Relaxed crystal structures

TmTl3 (Pm-3m), relaxed in PBE:
{"group": "Pm-3m", "cell": {"a": 4.758}, "sites": [["Tm", "1a", 0, 0, 0], ["Tl", "3c", 0, 0.5, 0.5]]}

Ca3PbO (Pm-3m), relaxed in PBE:
{"group": "Pm-3m", "cell": {"a": 4.874}, "sites": [["Pb", "1a", 0, 0, 0], ["Ca", "3c", 0, 0.5, 0.5], ["O", "1b", 0.5, 0.5, 0.5]]}

Na3Te (Pm-3m), relaxed in PBE:
{"group": "Pm-3m", "cell": {"a": 4.863}, "sites": [["Te", "1a", 0, 0, 0], ["Na", "3c", 0, 0.5, 0.5]]}

Ba3Sb (Pm-3m), relaxed in PBE:
{"group": "Pm-3m", "cell": {"a": 5.519}, "sites": [["Sb", "1a", 0, 0, 0], ["Ba", "3c", 0, 0.5, 0.5]]}
